Relaxed structures from a DFT study of these cases:
- Si3H8 adsorbed on methylated amorphous SiO2 (a model of SiOCH), with 2.8 Si-CH3 and 1.4 OH per nm²
- the reaction O-H* + Si3H8 → O-SiH(SiH3)2* + H2 on methylated amorphous SiO2 (a model of SiOCH), with 2.8 Si-CH3 and 1.4 OH per nm²
- the reaction O-H* + Si3H8 → O-SiH2(SiH3)* + SiH4 on methylated amorphous SiO2 (a model of SiOCH), with 2.8 Si-CH3 and 1.4 OH per nm²

They can include metastable forms and reference structures, such as a clean host or a free molecule. Learned potentials proposed many of the starting structures, and made any amorphous part.

A slab (C4H28O56Si32), relaxed in r2SCAN+rVV10 with the first 34 atoms held:
120
Lattice="12.0481 0 0 -0.1842 12.0409 0 0 0 32.5" pbc="T T F"
H 6.495 8.504 6
H 1.397 2.37 6.221
H 5.891 4.253 6.189
H 11.44 11.547 6.236
O 0.269 11.59 6.618
O 0.771 2.226 6.933
O 8.161 3.645 7.092
H 10.634 4.226 7.212
Si 6.606 3.958 7.436
Si 6.571 8.685 7.449
Si 0.771 0.764 7.654
O 7.192 10.182 7.744
H 2.94 4.14 7.884
Si 9.444 3.98 8.027
O 5.941 2.668 8.148
O 7.549 7.546 8.092
O 5.076 8.57 8.086
O 2.237 0.405 8.21
O 6.488 5.182 8.481
O 9.145 0.083 8.704
O 11.695 0.874 8.784
O 9.067 5.368 8.81
O 3.884 10.753 8.875
O 9.703 2.679 8.951
Si 7.654 6.183 8.968
Si 7.948 10.878 9
Si 3.326 0.06 9.346
Si 10.2 1.178 9.301
Si 4.285 9.267 9.312
O 8.806 9.659 9.647
O 2.968 8.441 9.835
O 6.863 11.426 10.101
O 5.329 9.28 10.562
O 2.308 11.819 10.685
Si 3.01 4.295 9.332
O 2.991 5.888 9.485
O 4.473 1.165 9.664
Si 5.367 2.517 9.671
O 4.382 3.747 9.989
O 1.799 3.578 10.141
O 7.301 6.466 10.513
Si 2.84 7.028 10.589
O 6.538 2.633 10.809
O 10.323 1.083 10.903
Si 9.2 9.481 11.213
O 1.4 6.813 11.308
O 11.727 3.254 11.546
O 10.679 10.023 11.483
O 4.13 7.036 11.587
Si 1.298 3.312 11.66
O 9.015 7.967 11.719
Si 7.091 11.468 11.715
Si 10.47 2.322 11.934
O 9.046 3.15 11.877
Si 4.969 8.402 11.919
Si 7.579 2.417 12.039
Si 7.672 7.089 11.95
Si 2.002 0.294 12.128
O 7.926 0.849 12.063
O 8.178 10.355 12.098
O 1.966 1.927 12.215
O 0.312 11.832 12.327
O 6.408 7.964 12.518
O 1.694 4.58 12.62
O 5.861 11.264 12.744
Si 1.157 6.12 12.764
Si 11.441 10.599 12.784
O 3.984 9.252 12.876
O 7.996 5.953 13.024
O 0.296 9.354 13.276
O 2.728 11.616 13.261
O 10.772 1.798 13.419
O 11.703 6.108 13.383
O 7.072 2.767 13.539
H 9.235 3.897 13.742
O 1.933 7.161 13.76
O 10.427 11.23 13.899
Si 3.349 10.28 13.957
Si 1.136 8.474 14.351
Si 5.962 11.251 14.409
Si 10.318 0.689 14.511
H 4.067 2.383 14.542
O 9.178 4.285 14.625
Si 8.495 5.771 14.567
H 7.046 9.11 14.704
H 8.264 10.377 14.745
O 8.773 1.013 14.823
O 6.23 0.733 14.921
Si 7.383 1.872 14.907
O 9.692 6.825 14.937
O 2.27 9.492 14.885
H 1.828 3.169 15.006
Si 11.283 6.492 14.952
O 4.515 10.742 14.953
C 7.255 10.122 15.057
H 6.242 5.399 15.438
O 0.046 7.869 15.379
Si 3.093 2.694 15.613
H 6.752 7.075 15.634
C 7.084 6.037 15.71
H 11.455 4.188 15.815
O 11.12 0.878 15.899
H 11.981 0.465 16.012
C 11.779 5.177 16.136
H 7.21 10.122 16.149
H 1.622 11.924 16.056
H 0.816 5.175 16.254
C 7.247 2.768 16.5
H 3.638 3.785 16.466
H 6.327 3.35 16.561
H 8.096 3.417 16.695
H 7.346 5.849 16.751
Si 2.554 0.84 16.932
H 11.344 5.377 17.118
H 7.206 2.004 17.281
H 5.408 11.975 17.501
H 1.555 1.309 17.936
H 3.782 10.273 18.064
Si 4.064 11.729 18.072
H 4.256 0.164 19.481

A slab (C4H28O56Si32), relaxed in r2SCAN+rVV10 with the first 34 atoms held:
120
Lattice="12.0481 0 0 -0.1842 12.0409 0 0 0 32.5" pbc="T T F"
H 6.495 8.504 6
H 1.397 2.37 6.221
H 5.891 4.253 6.189
H 11.44 11.547 6.236
O 0.269 11.59 6.618
O 0.771 2.226 6.933
O 8.161 3.645 7.092
H 10.634 4.226 7.212
Si 6.606 3.958 7.436
Si 6.571 8.685 7.449
Si 0.771 0.764 7.654
O 7.192 10.182 7.744
H 2.94 4.14 7.884
Si 9.444 3.98 8.027
O 5.941 2.668 8.148
O 7.549 7.546 8.092
O 5.076 8.57 8.086
O 2.237 0.405 8.21
O 6.488 5.182 8.481
O 9.145 0.083 8.704
O 11.695 0.874 8.784
O 9.067 5.368 8.81
O 3.884 10.753 8.875
O 9.703 2.679 8.951
Si 7.654 6.183 8.968
Si 7.948 10.878 9
Si 3.326 0.06 9.346
Si 10.2 1.178 9.301
Si 4.285 9.267 9.312
O 8.806 9.659 9.647
O 2.968 8.441 9.835
O 6.863 11.426 10.101
O 5.329 9.28 10.562
O 2.308 11.819 10.685
Si 3.013 4.297 9.332
O 3.001 5.891 9.48
O 4.473 1.164 9.664
Si 5.368 2.516 9.672
O 4.383 3.746 9.99
O 1.8 3.59 10.146
O 7.295 6.47 10.51
Si 2.843 7.027 10.588
O 6.536 2.629 10.816
O 10.326 1.084 10.903
Si 9.199 9.478 11.212
O 1.402 6.805 11.304
O 11.728 3.257 11.547
O 10.681 10.021 11.474
O 4.129 7.037 11.59
Si 1.299 3.316 11.663
O 9.012 7.965 11.719
Si 7.094 11.467 11.715
Si 10.471 2.324 11.934
O 9.046 3.15 11.878
Si 7.665 7.092 11.947
Si 4.965 8.406 11.92
Si 7.581 2.411 12.042
Si 2.005 0.297 12.129
O 7.937 0.846 12.06
O 8.179 10.353 12.098
O 1.97 1.93 12.211
O 0.314 11.834 12.322
O 6.405 7.97 12.519
O 1.691 4.578 12.633
O 5.866 11.27 12.747
Si 1.155 6.12 12.763
Si 11.447 10.595 12.771
O 3.974 9.258 12.868
O 7.98 5.949 13.017
O 0.306 9.352 13.256
O 2.728 11.624 13.268
O 10.774 1.798 13.418
O 11.697 6.116 13.372
O 7.082 2.75 13.548
H 9.23 3.905 13.743
O 1.931 7.162 13.757
O 10.435 11.219 13.893
Si 3.35 10.285 13.959
Si 1.137 8.477 14.343
Si 5.968 11.244 14.413
Si 10.336 0.68 14.505
H 4.068 2.72 14.625
O 9.173 4.299 14.623
Si 8.483 5.781 14.558
H 7.061 9.104 14.679
H 8.272 10.375 14.747
O 8.794 1.001 14.834
O 6.244 0.721 14.944
Si 7.4 1.856 14.917
Si 11.264 6.509 14.934
O 9.675 6.848 14.909
O 2.263 9.499 14.883
H 1.707 3.046 15.04
C 7.262 10.11 15.049
O 4.524 10.729 14.95
H 6.222 5.432 15.397
O 0.035 7.881 15.364
Si 3.034 2.86 15.684
C 7.074 6.04 15.705
H 6.763 7.086 15.675
H 11.425 4.202 15.798
O 11.176 0.862 15.876
H 11.972 0.342 16.006
C 11.736 5.193 16.125
H 7.211 10.093 16.14
H 0.771 5.2 16.257
H 3.436 5.988 16.271
H 1.989 11.9 16.328
C 7.284 2.763 16.504
H 6.404 3.403 16.543
H 8.168 3.36 16.71
H 7.32 5.796 16.739
Si 2.875 0.964 17.04
Si 3.465 4.718 17.045
H 11.292 5.39 17.104
H 7.178 2.01 17.29
H 4.192 0.475 17.512
H 4.791 4.597 17.702
H 2.435 4.79 18.113
H 2.044 1.316 18.223

A slab (C4H28O56Si32), relaxed in r2SCAN+rVV10 with the first 34 atoms held:
120
Lattice="12.0481 0 0 -0.1842 12.0409 0 0 0 32.5" pbc="T T F"
H 6.495 8.504 6
H 1.397 2.37 6.221
H 5.891 4.253 6.189
H 11.44 11.547 6.236
O 0.269 11.59 6.618
O 0.771 2.226 6.933
O 8.161 3.645 7.092
H 10.634 4.226 7.212
Si 6.606 3.958 7.436
Si 6.571 8.685 7.449
Si 0.771 0.764 7.654
O 7.192 10.182 7.744
H 2.94 4.14 7.884
Si 9.444 3.98 8.027
O 5.941 2.668 8.148
O 7.549 7.546 8.092
O 5.076 8.57 8.086
O 2.237 0.405 8.21
O 6.488 5.182 8.481
O 9.145 0.083 8.704
O 11.695 0.874 8.784
O 9.067 5.368 8.81
O 3.884 10.753 8.875
O 9.703 2.679 8.951
Si 7.654 6.183 8.968
Si 7.948 10.878 9
Si 3.326 0.06 9.346
Si 10.2 1.178 9.301
Si 4.285 9.267 9.312
O 8.806 9.659 9.647
O 2.968 8.441 9.835
O 6.863 11.426 10.101
O 5.329 9.28 10.562
O 2.308 11.819 10.685
Si 3.012 4.296 9.332
O 2.999 5.89 9.482
O 4.473 1.164 9.663
Si 5.368 2.516 9.672
O 4.383 3.746 9.99
O 1.798 3.587 10.145
O 7.297 6.47 10.511
Si 2.842 7.027 10.588
O 6.536 2.63 10.814
O 10.326 1.084 10.903
Si 9.201 9.478 11.212
O 1.402 6.807 11.305
O 11.728 3.255 11.55
O 10.682 10.02 11.474
O 4.129 7.037 11.59
Si 1.299 3.314 11.664
O 9.013 7.966 11.72
Si 7.094 11.467 11.715
Si 10.471 2.323 11.935
O 9.047 3.15 11.879
Si 7.665 7.093 11.948
Si 4.965 8.406 11.92
Si 7.581 2.412 12.041
Si 2.006 0.297 12.13
O 7.936 0.846 12.059
O 8.181 10.354 12.097
O 1.971 1.93 12.214
O 0.315 11.833 12.323
O 6.405 7.972 12.519
O 1.693 4.579 12.63
O 5.867 11.269 12.748
Si 1.156 6.12 12.763
Si 11.448 10.594 12.771
O 3.975 9.257 12.869
O 7.978 5.952 13.02
O 0.307 9.35 13.256
O 2.73 11.624 13.267
O 10.772 1.794 13.418
O 11.699 6.114 13.374
O 7.081 2.75 13.547
H 9.226 3.906 13.737
O 1.933 7.16 13.759
O 10.435 11.217 13.893
Si 3.351 10.285 13.959
Si 1.138 8.477 14.343
Si 5.967 11.245 14.414
Si 10.332 0.676 14.505
O 9.17 4.296 14.62
Si 8.485 5.78 14.561
H 4.098 2.719 14.661
H 7.033 9.099 14.729
H 8.267 10.351 14.714
O 8.788 0.992 14.83
O 6.238 0.723 14.942
Si 7.398 1.855 14.914
Si 11.267 6.507 14.937
O 9.678 6.845 14.914
O 2.264 9.498 14.883
H 1.738 3.099 15.024
O 4.524 10.73 14.951
C 7.263 10.115 15.055
H 6.215 5.458 15.401
O 0.038 7.88 15.366
Si 3.044 2.872 15.697
C 7.083 6.04 15.716
H 6.796 7.094 15.714
H 11.382 4.212 15.835
O 11.164 0.86 15.88
H 11.982 0.372 16
C 11.745 5.195 16.128
H 7.245 10.138 16.148
H 0.785 5.161 16.206
H 3.499 5.982 16.323
H 1.888 11.936 16.26
C 7.288 2.762 16.501
H 6.42 3.42 16.534
H 8.182 3.343 16.711
H 7.332 5.767 16.742
Si 2.796 0.958 17.015
Si 3.483 4.707 17.088
H 11.358 5.43 17.123
H 7.163 2.013 17.286
H 4.082 0.407 17.501
H 4.791 4.552 17.774
H 2.429 4.793 18.131
H 1.949 1.309 18.186

A slab (C4H28O56Si32), relaxed in r2SCAN+rVV10 with the first 34 atoms held:
120
Lattice="12.0481 0 0 -0.1842 12.0409 0 0 0 32.5" pbc="T T F"
H 6.495 8.504 6
H 1.397 2.37 6.221
H 5.891 4.253 6.189
H 11.44 11.547 6.236
O 0.269 11.59 6.618
O 0.771 2.226 6.933
O 8.161 3.645 7.092
H 10.634 4.226 7.212
Si 6.606 3.958 7.436
Si 6.571 8.685 7.449
Si 0.771 0.764 7.654
O 7.192 10.182 7.744
H 2.94 4.14 7.884
Si 9.444 3.98 8.027
O 5.941 2.668 8.148
O 7.549 7.546 8.092
O 5.076 8.57 8.086
O 2.237 0.405 8.21
O 6.488 5.182 8.481
O 9.145 0.083 8.704
O 11.695 0.874 8.784
O 9.067 5.368 8.81
O 3.884 10.753 8.875
O 9.703 2.679 8.951
Si 7.654 6.183 8.968
Si 7.948 10.878 9
Si 3.326 0.06 9.346
Si 10.2 1.178 9.301
Si 4.285 9.267 9.312
O 8.806 9.659 9.647
O 2.968 8.441 9.835
O 6.863 11.426 10.101
O 5.329 9.28 10.562
O 2.308 11.819 10.685
Si 3.015 4.3 9.331
O 3.009 5.894 9.475
O 4.473 1.164 9.661
Si 5.367 2.514 9.671
O 4.384 3.745 9.99
O 1.8 3.601 10.148
O 7.297 6.469 10.511
Si 2.845 7.026 10.585
O 6.534 2.623 10.815
O 10.325 1.088 10.903
Si 9.203 9.478 11.212
O 1.403 6.798 11.296
O 11.725 3.264 11.54
O 10.683 10.022 11.475
O 4.13 7.037 11.589
Si 1.297 3.318 11.664
O 9.015 7.965 11.719
Si 7.096 11.466 11.714
Si 10.467 2.334 11.926
O 9.04 3.156 11.871
Si 7.666 7.093 11.947
Si 4.965 8.406 11.92
Si 7.58 2.409 12.04
Si 2.004 0.297 12.131
O 7.939 0.844 12.065
O 8.179 10.35 12.097
O 1.967 1.932 12.207
O 0.312 11.837 12.323
O 6.405 7.968 12.518
O 1.681 4.579 12.642
O 5.867 11.268 12.745
Si 1.149 6.124 12.759
Si 11.443 10.602 12.775
O 3.975 9.259 12.867
O 7.985 5.951 13.018
O 0.295 9.357 13.268
O 2.733 11.625 13.266
O 10.764 1.817 13.415
O 11.687 6.125 13.362
O 7.081 2.748 13.547
H 9.212 3.898 13.745
O 1.922 7.166 13.753
O 10.409 11.23 13.874
Si 3.351 10.286 13.96
Si 1.134 8.484 14.347
Si 5.973 11.235 14.41
Si 10.341 0.682 14.491
H 4.042 2.613 14.637
O 9.161 4.291 14.626
Si 8.479 5.779 14.562
H 7.087 9.102 14.655
H 8.283 10.384 14.761
O 6.253 0.711 14.943
O 8.805 1.02 14.858
Si 7.395 1.857 14.916
Si 11.266 6.512 14.927
O 9.674 6.837 14.926
O 2.268 9.496 14.882
O 4.532 10.722 14.948
C 7.272 10.104 15.044
H 1.679 2.887 15.062
H 6.211 5.437 15.388
O 0.037 7.876 15.369
Si 3.014 2.744 15.704
C 7.064 6.042 15.7
H 6.758 7.09 15.667
O 11.295 0.75 15.798
H 11.307 4.227 15.823
H 0.798 5.071 16.067
C 11.761 5.18 16.092
H 7.206 10.068 16.134
H 3.367 5.905 16.192
H 11.245 1.529 16.355
C 7.252 2.767 16.5
H 6.358 3.389 16.527
H 2.285 11.712 16.493
H 8.118 3.388 16.713
H 7.303 5.798 16.736
Si 3.418 4.657 17
Si 2.944 0.91 17.149
H 11.48 5.438 17.115
H 7.15 2.016 17.288
H 4.751 4.578 17.653
H 4.276 0.679 17.765
H 2.397 4.75 18.075
H 1.987 1.258 18.236

A slab (C4H28O56Si32), relaxed in r2SCAN+rVV10 with the first 34 atoms held:
120
Lattice="12.0481 0 0 -0.1842 12.0409 0 0 0 32.5" pbc="T T F"
H 6.495 8.504 6
H 1.397 2.37 6.221
H 5.891 4.253 6.189
H 11.44 11.547 6.236
O 0.269 11.59 6.618
O 0.771 2.226 6.933
O 8.161 3.645 7.092
H 10.634 4.226 7.212
Si 6.606 3.958 7.436
Si 6.571 8.685 7.449
Si 0.771 0.764 7.654
O 7.192 10.182 7.744
H 2.94 4.14 7.884
Si 9.444 3.98 8.027
O 5.941 2.668 8.148
O 7.549 7.546 8.092
O 5.076 8.57 8.086
O 2.237 0.405 8.21
O 6.488 5.182 8.481
O 9.145 0.083 8.704
O 11.695 0.874 8.784
O 9.067 5.368 8.81
O 3.884 10.753 8.875
O 9.703 2.679 8.951
Si 7.654 6.183 8.968
Si 7.948 10.878 9
Si 3.326 0.06 9.346
Si 10.2 1.178 9.301
Si 4.285 9.267 9.312
O 8.806 9.659 9.647
O 2.968 8.441 9.835
O 6.863 11.426 10.101
O 5.329 9.28 10.562
O 2.308 11.819 10.685
Si 3.012 4.297 9.332
O 3 5.891 9.481
O 4.473 1.164 9.664
Si 5.368 2.516 9.672
O 4.382 3.746 9.99
O 1.799 3.59 10.146
O 7.297 6.471 10.511
Si 2.843 7.027 10.588
O 6.536 2.63 10.815
O 10.325 1.084 10.903
Si 9.201 9.479 11.212
O 1.402 6.806 11.304
O 11.727 3.255 11.548
O 10.682 10.021 11.472
O 4.13 7.037 11.589
Si 1.298 3.315 11.664
O 9.014 7.966 11.72
Si 7.093 11.466 11.715
Si 10.471 2.322 11.935
O 9.046 3.149 11.88
Si 7.665 7.093 11.948
Si 4.965 8.406 11.92
Si 7.58 2.411 12.043
Si 2.006 0.297 12.13
O 7.934 0.846 12.061
O 8.182 10.354 12.097
O 1.971 1.93 12.212
O 0.315 11.834 12.322
O 6.405 7.971 12.519
O 1.69 4.578 12.633
O 5.866 11.266 12.747
Si 1.155 6.121 12.763
Si 11.449 10.594 12.77
O 3.973 9.258 12.868
O 7.98 5.951 13.018
O 0.308 9.35 13.253
O 2.73 11.625 13.268
O 10.775 1.794 13.418
O 11.696 6.118 13.371
O 7.081 2.751 13.548
H 9.228 3.905 13.732
O 1.932 7.16 13.759
O 10.436 11.216 13.892
Si 3.35 10.285 13.96
Si 1.137 8.477 14.342
Si 5.968 11.242 14.414
Si 10.335 0.675 14.504
H 4.067 2.69 14.634
O 9.177 4.296 14.615
Si 8.485 5.777 14.558
H 7.046 9.099 14.711
H 8.271 10.359 14.725
O 8.792 0.995 14.829
O 6.242 0.72 14.941
Si 7.4 1.854 14.915
Si 11.265 6.51 14.934
O 9.675 6.845 14.915
O 2.263 9.5 14.883
H 1.707 3.049 15.03
O 4.524 10.728 14.951
C 7.264 10.111 15.052
H 6.229 5.408 15.402
O 0.034 7.883 15.364
Si 3.026 2.845 15.684
C 7.075 6.026 15.707
H 6.753 7.069 15.674
H 11.385 4.213 15.828
O 11.167 0.857 15.879
H 11.977 0.358 16.004
C 11.748 5.197 16.123
H 7.235 10.121 16.144
H 0.788 5.164 16.195
H 3.444 5.97 16.283
H 1.913 11.905 16.315
C 7.289 2.755 16.505
H 6.392 3.371 16.561
H 8.16 3.374 16.7
H 7.327 5.787 16.74
Si 2.822 0.95 17.036
Si 3.463 4.697 17.053
H 11.365 5.427 17.12
H 7.216 1.997 17.289
H 4.123 0.425 17.511
H 4.786 4.568 17.716
H 2.429 4.77 18.116
H 1.992 1.317 18.214

A slab (C4H28O56Si32), relaxed in r2SCAN+rVV10 with the first 34 atoms held:
120
Lattice="12.0481 0 0 -0.1842 12.0409 0 0 0 32.5" pbc="T T F"
H 6.495 8.504 6
H 1.397 2.37 6.221
H 5.891 4.253 6.189
H 11.44 11.547 6.236
O 0.269 11.59 6.618
O 0.771 2.226 6.933
O 8.161 3.645 7.092
H 10.634 4.226 7.212
Si 6.606 3.958 7.436
Si 6.571 8.685 7.449
Si 0.771 0.764 7.654
O 7.192 10.182 7.744
H 2.94 4.14 7.884
Si 9.444 3.98 8.027
O 5.941 2.668 8.148
O 7.549 7.546 8.092
O 5.076 8.57 8.086
O 2.237 0.405 8.21
O 6.488 5.182 8.481
O 9.145 0.083 8.704
O 11.695 0.874 8.784
O 9.067 5.368 8.81
O 3.884 10.753 8.875
O 9.703 2.679 8.951
Si 7.654 6.183 8.968
Si 7.948 10.878 9
Si 3.326 0.06 9.346
Si 10.2 1.178 9.301
Si 4.285 9.267 9.312
O 8.806 9.659 9.647
O 2.968 8.441 9.835
O 6.863 11.426 10.101
O 5.329 9.28 10.562
O 2.308 11.819 10.685
Si 3.013 4.297 9.332
O 3 5.89 9.481
O 4.473 1.164 9.663
Si 5.368 2.515 9.672
O 4.383 3.746 9.99
O 1.799 3.588 10.145
O 7.297 6.47 10.511
Si 2.842 7.027 10.588
O 6.536 2.629 10.816
O 10.326 1.084 10.903
Si 9.2 9.478 11.212
O 1.401 6.807 11.303
O 11.728 3.257 11.548
O 10.682 10.019 11.472
O 4.129 7.037 11.589
Si 1.299 3.315 11.663
O 9.014 7.965 11.719
Si 7.094 11.467 11.715
Si 10.472 2.323 11.935
O 9.047 3.149 11.882
Si 7.665 7.092 11.948
Si 4.965 8.405 11.92
Si 7.581 2.41 12.043
Si 2.005 0.297 12.129
O 7.936 0.845 12.059
O 8.18 10.353 12.097
O 1.969 1.93 12.213
O 0.315 11.832 12.321
O 6.405 7.971 12.518
O 1.692 4.579 12.631
O 5.867 11.27 12.748
Si 1.155 6.121 12.762
Si 11.449 10.593 12.769
O 3.976 9.258 12.869
O 7.979 5.951 13.019
O 0.308 9.349 13.253
O 2.73 11.625 13.267
O 10.777 1.793 13.417
O 11.697 6.117 13.371
O 7.08 2.748 13.549
H 9.227 3.905 13.731
O 1.932 7.16 13.758
O 10.436 11.215 13.891
Si 3.35 10.285 13.959
Si 1.138 8.477 14.342
Si 5.967 11.244 14.415
Si 10.336 0.675 14.504
H 4.084 2.696 14.636
O 9.176 4.295 14.614
Si 8.485 5.777 14.56
H 7.044 9.098 14.706
H 8.268 10.359 14.723
O 8.793 0.995 14.828
O 6.243 0.72 14.946
Si 7.401 1.854 14.917
Si 11.267 6.508 14.935
O 9.677 6.843 14.914
O 2.263 9.499 14.882
H 1.724 3.076 15.005
O 4.523 10.731 14.951
C 7.262 10.11 15.05
H 6.224 5.427 15.404
O 0.036 7.881 15.363
Si 3.033 2.858 15.674
C 7.079 6.031 15.712
H 6.772 7.079 15.689
H 11.37 4.215 15.845
O 11.17 0.856 15.878
H 11.981 0.359 16
C 11.752 5.196 16.123
H 7.234 10.115 16.143
H 0.793 5.148 16.172
H 3.474 5.974 16.29
H 1.918 11.912 16.258
C 7.293 2.755 16.507
H 6.397 3.371 16.565
H 8.165 3.374 16.7
H 7.331 5.781 16.742
Si 2.784 0.96 17.013
Si 3.471 4.7 17.056
H 11.396 5.441 17.126
H 7.221 1.997 17.291
H 4.067 0.443 17.547
H 4.786 4.555 17.732
H 2.426 4.78 18.108
H 1.896 1.32 18.151

A slab (C4H20O56Si29), relaxed in r2SCAN+rVV10 with the first 34 atoms held:
109
Lattice="12.0481 0 0 -0.1842 12.0409 0 0 0 32.5" pbc="T T F"
H 6.495 8.504 6
H 1.397 2.37 6.221
H 5.891 4.253 6.189
H 11.44 11.547 6.236
O 0.269 11.59 6.618
O 0.771 2.226 6.933
O 8.161 3.645 7.092
H 10.634 4.226 7.212
Si 6.606 3.958 7.436
Si 6.571 8.685 7.449
Si 0.771 0.764 7.654
O 7.192 10.182 7.744
H 2.94 4.14 7.884
Si 9.444 3.98 8.027
O 5.941 2.668 8.148
O 7.549 7.546 8.092
O 5.076 8.57 8.086
O 2.237 0.405 8.21
O 6.488 5.182 8.481
O 9.145 0.083 8.704
O 11.695 0.874 8.784
O 9.067 5.368 8.81
O 3.884 10.753 8.875
O 9.703 2.679 8.951
Si 7.654 6.183 8.968
Si 7.948 10.878 9
Si 3.326 0.06 9.346
Si 10.2 1.178 9.301
Si 4.285 9.267 9.312
O 8.806 9.659 9.647
O 2.968 8.441 9.835
O 6.863 11.426 10.101
O 5.329 9.28 10.562
O 2.308 11.819 10.685
Si 3.013 4.297 9.332
O 3.006 5.892 9.472
O 4.473 1.164 9.663
Si 5.367 2.515 9.67
O 4.383 3.746 9.99
O 1.801 3.594 10.151
O 7.305 6.467 10.515
Si 2.848 7.024 10.583
O 6.538 2.63 10.809
O 10.325 1.084 10.903
Si 9.201 9.481 11.212
O 1.408 6.795 11.296
O 11.729 3.254 11.55
O 10.681 10.027 11.474
O 4.136 7.032 11.582
Si 1.3 3.314 11.668
O 9.017 7.969 11.721
Si 7.092 11.468 11.715
Si 10.469 2.325 11.933
O 9.044 3.151 11.876
Si 4.968 8.402 11.918
Si 7.578 2.414 12.039
Si 7.672 7.092 11.952
Si 2.008 0.295 12.131
O 7.93 0.848 12.063
O 8.181 10.357 12.097
O 1.97 1.928 12.217
O 0.316 11.833 12.332
O 6.408 7.968 12.518
O 1.689 4.574 12.643
O 5.863 11.263 12.744
Si 1.16 6.12 12.758
Si 11.44 10.6 12.777
O 3.972 9.249 12.867
O 7.997 5.96 13.03
O 0.286 9.351 13.273
O 2.733 11.619 13.265
O 10.764 1.8 13.419
O 11.701 6.123 13.363
O 7.07 2.763 13.539
H 9.225 3.894 13.743
O 1.934 7.167 13.749
O 10.422 11.229 13.891
Si 3.353 10.28 13.957
Si 1.136 8.477 14.345
Si 5.964 11.247 14.41
Si 10.31 0.686 14.504
O 9.173 4.284 14.625
Si 8.499 5.773 14.571
H 7.058 9.115 14.709
H 8.276 10.382 14.728
O 8.769 1.01 14.83
O 6.219 0.731 14.925
Si 7.373 1.867 14.909
Si 11.293 6.486 14.938
O 9.703 6.818 14.944
O 2.258 9.505 14.882
O 4.529 10.714 14.949
C 7.27 10.129 15.052
H 6.24 5.431 15.443
O 0.053 7.863 15.377
H 11.47 4.168 15.748
C 7.096 6.047 15.722
H 6.787 7.093 15.67
O 11.127 0.866 15.889
H 11.961 0.407 15.996
C 11.816 5.145 16.082
H 7.238 10.135 16.145
H 0.858 5.129 16.16
C 7.24 2.768 16.498
H 6.319 3.348 16.555
H 8.089 3.417 16.689
H 7.36 5.831 16.758
H 11.42 5.325 17.084
H 7.198 2.008 17.282

A slab (C4H26O56Si32), relaxed in r2SCAN+rVV10 with the first 34 atoms held:
118
Lattice="12.0481 0 0 -0.1842 12.0409 0 0 0 32.5" pbc="T T F"
H 6.495 8.504 6
H 1.397 2.37 6.221
H 5.891 4.253 6.189
H 11.44 11.547 6.236
O 0.269 11.59 6.618
O 0.771 2.226 6.933
O 8.161 3.645 7.092
H 10.634 4.226 7.212
Si 6.606 3.958 7.436
Si 6.571 8.685 7.449
Si 0.771 0.764 7.654
O 7.192 10.182 7.744
H 2.94 4.14 7.884
Si 9.444 3.98 8.027
O 5.941 2.668 8.148
O 7.549 7.546 8.092
O 5.076 8.57 8.086
O 2.237 0.405 8.21
O 6.488 5.182 8.481
O 9.145 0.083 8.704
O 11.695 0.874 8.784
O 9.067 5.368 8.81
O 3.884 10.753 8.875
O 9.703 2.679 8.951
Si 7.654 6.183 8.968
Si 7.948 10.878 9
Si 3.326 0.06 9.346
Si 10.2 1.178 9.301
Si 4.285 9.267 9.312
O 8.806 9.659 9.647
O 2.968 8.441 9.835
O 6.863 11.426 10.101
O 5.329 9.28 10.562
O 2.308 11.819 10.685
Si 3.014 4.298 9.33
O 3.008 5.892 9.466
O 4.471 1.165 9.661
Si 5.364 2.516 9.668
O 4.383 3.747 9.989
O 1.803 3.593 10.149
O 7.308 6.463 10.516
Si 2.847 7.023 10.579
O 6.535 2.628 10.803
O 10.321 1.088 10.904
Si 9.2 9.486 11.216
O 1.403 6.79 11.284
O 11.727 3.257 11.536
O 10.675 10.035 11.498
O 4.135 7.029 11.579
Si 1.299 3.311 11.664
O 9.019 7.971 11.719
Si 7.089 11.472 11.715
Si 10.46 2.34 11.922
O 9.035 3.162 11.861
Si 4.972 8.396 11.915
Si 7.573 2.42 12.033
Si 7.678 7.09 11.951
Si 2.005 0.29 12.134
O 7.928 0.853 12.066
O 8.171 10.355 12.097
O 1.968 1.925 12.215
O 0.309 11.842 12.339
O 6.411 7.961 12.516
O 1.68 4.572 12.64
Si 1.147 6.118 12.746
O 5.856 11.273 12.74
Si 11.427 10.62 12.803
O 3.984 9.245 12.865
O 8.008 5.96 13.032
O 0.269 9.374 13.315
O 2.733 11.603 13.259
O 10.746 1.836 13.418
O 11.687 6.126 13.35
O 7.057 2.778 13.528
O 1.921 7.166 13.733
H 9.217 3.889 13.761
O 10.388 11.268 13.892
Si 3.358 10.268 13.956
Si 1.134 8.472 14.352
Si 5.955 11.263 14.406
Si 10.284 0.727 14.501
O 9.152 4.278 14.642
Si 8.494 5.776 14.577
H 7.061 9.14 14.713
H 8.273 10.411 14.724
O 8.745 1.039 14.838
O 6.196 0.748 14.914
Si 7.344 1.89 14.904
Si 11.295 6.476 14.934
O 2.291 9.461 14.882
O 4.527 10.719 14.949
O 9.705 6.808 14.958
C 7.269 10.156 15.052
H 2.276 2.784 15.171
H 0.859 11.419 15.345
H 6.219 5.474 15.426
O 0.059 7.845 15.386
H 11.456 4.151 15.718
C 7.085 6.068 15.718
H 6.8 7.121 15.67
O 11.146 0.915 15.85
C 11.834 5.118 16.049
H 0.878 5.083 16.074
H 7.238 10.166 16.144
Si 0.57 0.352 16.361
Si 2.198 2.036 16.453
C 7.179 2.792 16.49
H 6.25 3.362 16.528
H 3.504 1.373 16.711
H 8.016 3.452 16.698
H 7.335 5.84 16.754
H 11.49 5.293 17.07
H 7.128 2.033 17.275
H 1.927 2.998 17.553
H 11.172 10.169 18.248
Si 0.152 11.234 18.38
H 1.457 10.612 18.722
H 11.988 0.108 19.481
